Relaxed point defects in GeSnTe2 (Pmn21)

Each is one defect in a periodic cell, named by the atoms that it adds and removes. Nearby atoms may have rearranged, and its site needn't be the most stable one. Unless it was free, the lattice is the bulk crystal's, which may come from another functional.

Te in place of one Sn atom (Ge12Sn11Te25, charge +2), loosely relaxed in r2SCAN+rVV10:
48
Lattice="0 0 -9.5332 0 -11.9136 0 -12.7765 0 0" pbc="T T T"
Te -12.767 -10.579 -9.525
Te -2.171 -7.296 -9.459
Ge 0 -1.335 -9.055
Ge -4.316 -1.438 -8.998
Ge -8.531 -1.525 -8.93
Sn -8.498 -7.729 -7.571
Te -0.069 -7.179 -7.567
Sn -4.352 -7.594 -7.371
Te -4.231 -4.645 -7.193
Te -12.655 -4.436 -7.15
Te -2.149 -1.258 -7.234
Te -8.469 -4.768 -7.148
Te -10.676 -1.294 -7.142
Te -6.42 -1.269 -7.125
Ge -10.675 -10.53 -6.593
Ge -6.407 -10.492 -6.558
Ge -2.15 -10.512 -6.644
Sn -6.369 -4.323 -5.146
Sn -2.165 -4.191 -5.099
Sn -10.513 -4.477 -4.981
Te -2.085 -7.202 -4.913
Te -8.563 -10.696 -4.755
Te -4.247 -10.724 -4.8
Te -0.059 -10.736 -4.809
Te -10.617 -7.39 -4.766
Te -6.403 -7.32 -4.679
Ge -0.062 -1.497 -4.151
Ge -8.519 -1.449 -4.21
Ge -4.256 -1.489 -4.136
Sn -0.045 -7.723 -2.837
Sn -4.227 -7.569 -2.799
Sn -8.572 -7.452 -2.622
Te -8.451 -4.553 -2.457
Te -12.764 -4.744 -2.435
Te -4.205 -4.644 -2.4
Te -10.689 -1.265 -2.391
Te -6.396 -1.259 -2.364
Te -2.146 -1.242 -2.286
Ge -10.644 -10.49 -1.85
Ge -6.416 -10.494 -1.861
Ge -2.152 -10.457 -1.781
Sn -10.625 -4.218 -0.471
Sn -2.121 -4.311 -0.402
Sn -6.347 -4.354 -0.301
Te -8.542 -10.746 -0.051
Te -10.594 -7.259 -0.094
Te -6.321 -7.296 -0.059
Te -4.326 -10.667 -0.001

Ge in place of one Te atom (Ge13Sn12Te23, charge -2), relaxed in r2SCAN+rVV10:
48
Lattice="0 0 -9.5332 0 -11.9136 0 -12.7765 0 0" pbc="T T T"
Te -8.569 -10.665 -9.53
Te -6.382 -7.259 -9.453
Ge -8.551 -1.431 -8.963
Ge -0.024 -1.216 -9.016
Ge -4.257 -1.428 -8.943
Sn -12.771 -8.487 -7.964
Sn -4.244 -7.542 -7.475
Sn -8.542 -7.537 -7.406
Te -12.756 -4.788 -7.234
Te -8.491 -4.609 -7.165
Te -4.213 -4.602 -7.164
Te -10.697 -1.252 -7.166
Te -6.4 -1.229 -7.152
Te -2.117 -1.155 -7.156
Ge -10.713 -10.51 -6.604
Ge -6.419 -10.46 -6.638
Ge -2.148 -10.407 -6.544
Sn -10.737 -4.322 -5.219
Sn -2.043 -4.333 -5.199
Sn -6.388 -4.335 -5.067
Te -8.533 -10.658 -4.834
Te -4.328 -10.655 -4.779
Te -0.024 -10.722 -4.755
Te -10.661 -7.268 -4.76
Te -6.336 -7.246 -4.796
Te -2.094 -7.254 -4.691
Ge -8.574 -1.43 -4.186
Ge -4.269 -1.428 -4.189
Ge -0.016 -1.512 -4.148
Sn -8.574 -7.609 -2.747
Sn -4.205 -7.597 -2.667
Sn -0.013 -7.565 -2.658
Te -12.735 -4.615 -2.376
Te -8.501 -4.633 -2.397
Te -4.206 -4.636 -2.403
Te -10.664 -1.169 -2.359
Te -6.416 -1.208 -2.383
Te -2.145 -1.203 -2.365
Ge -6.412 -10.436 -1.778
Ge -10.817 -10.383 -1.743
Ge -1.963 -10.429 -1.734
Sn -6.388 -4.327 -0.392
Sn -10.701 -4.308 -0.282
Sn -2.067 -4.233 -0.303
Ge -12.761 -10.701 -0.13
Te -10.555 -7.265 -0.051
Te -2.131 -7.237 -0.076
Te -4.243 -10.665 -0.027

Sn in place of one Te atom (Ge12Sn13Te23, charge -2), relaxed in r2SCAN+rVV10:
48
Lattice="0 0 -9.5332 0 -11.9136 0 -12.7765 0 0" pbc="T T T"
Te -6.376 -7.26 -9.473
Te -10.604 -7.201 -9.509
Sn -0.02 -10.695 -9.362
Ge -12.767 -1.508 -9.033
Ge -8.531 -1.487 -8.988
Ge -4.276 -1.455 -9.021
Sn -0.006 -7.865 -7.617
Sn -8.53 -7.579 -7.42
Sn -4.263 -7.603 -7.449
Te -12.761 -4.788 -7.186
Te -10.651 -1.339 -7.16
Te -6.4 -1.256 -7.19
Te -2.135 -1.333 -7.21
Te -8.476 -4.654 -7.129
Te -4.24 -4.666 -7.132
Ge -10.763 -10.571 -6.818
Ge -2.016 -10.551 -6.846
Ge -6.397 -10.484 -6.645
Sn -10.68 -4.329 -5.146
Sn -2.107 -4.328 -5.129
Sn -6.39 -4.348 -5.037
Te -8.562 -10.661 -4.902
Te -4.278 -10.705 -4.879
Te -0.024 -10.698 -4.941
Te -10.643 -7.268 -4.756
Te -6.346 -7.279 -4.736
Te -2.11 -7.264 -4.682
Ge -8.586 -1.382 -4.224
Ge -4.247 -1.443 -4.19
Ge -0.026 -1.438 -4.167
Sn -8.569 -7.659 -2.723
Sn -0.004 -7.625 -2.669
Sn -4.23 -7.611 -2.649
Te -8.525 -4.657 -2.4
Te -12.753 -4.643 -2.388
Te -4.205 -4.639 -2.386
Te -6.404 -1.231 -2.401
Te -2.125 -1.058 -2.372
Te -10.686 -1.042 -2.402
Ge -6.386 -10.471 -1.858
Ge -2.058 -10.274 -1.657
Ge -10.735 -10.236 -1.642
Sn -6.406 -4.326 -0.39
Sn -10.73 -4.2 -0.326
Sn -2.066 -4.246 -0.313
Te -8.511 -10.69 -0.018
Te -4.293 -10.676 -0.012
Te -2.12 -7.238 -0.019

Sn in place of one Te atom (Ge12Sn13Te23, charge -1, atomic moments summing to 0.6 μB), relaxed in r2SCAN+rVV10:
48
Lattice="0 0 -9.5332 0 -11.9136 0 -12.7765 0 0" pbc="T T T"
Te -8.499 -10.694 -9.52
Te -4.288 -10.69 -9.511
Te -10.613 -7.236 -9.518
Te -6.374 -7.25 -9.521
Sn -0.014 -10.787 -9.445
Ge -8.518 -1.499 -8.979
Ge -4.285 -1.479 -8.99
Ge -12.773 -1.584 -8.908
Sn -0.002 -7.692 -7.522
Sn -8.514 -7.586 -7.457
Sn -4.293 -7.588 -7.466
Te -12.745 -4.737 -7.192
Te -8.485 -4.656 -7.153
Te -4.24 -4.655 -7.165
Te -6.407 -1.262 -7.156
Te -2.165 -1.358 -7.146
Te -10.628 -1.341 -7.128
Ge -10.76 -10.575 -6.775
Ge -2.04 -10.591 -6.798
Ge -6.4 -10.481 -6.662
Sn -10.657 -4.333 -5.128
Sn -6.397 -4.333 -5.083
Sn -2.118 -4.345 -5.136
Te -4.252 -10.664 -4.903
Te -0.024 -10.705 -4.903
Te -8.569 -10.63 -4.897
Te -10.651 -7.274 -4.769
Te -6.358 -7.265 -4.759
Te -2.101 -7.286 -4.751
Ge -8.588 -1.354 -4.197
Ge -4.234 -1.403 -4.208
Ge -0.009 -1.439 -4.136
Sn -8.56 -7.651 -2.735
Sn -4.247 -7.621 -2.706
Sn -0.015 -7.629 -2.706
Te -12.754 -4.654 -2.401
Te -4.215 -4.65 -2.417
Te -8.516 -4.643 -2.437
Te -6.405 -1.192 -2.414
Te -2.134 -1.081 -2.365
Te -10.698 -0.998 -2.357
Ge -6.385 -10.438 -1.802
Ge -2.087 -10.281 -1.668
Ge -10.697 -10.177 -1.628
Sn -10.683 -4.262 -0.374
Sn -6.401 -4.318 -0.416
Sn -2.11 -4.309 -0.353
Te -2.109 -7.278 -0.003
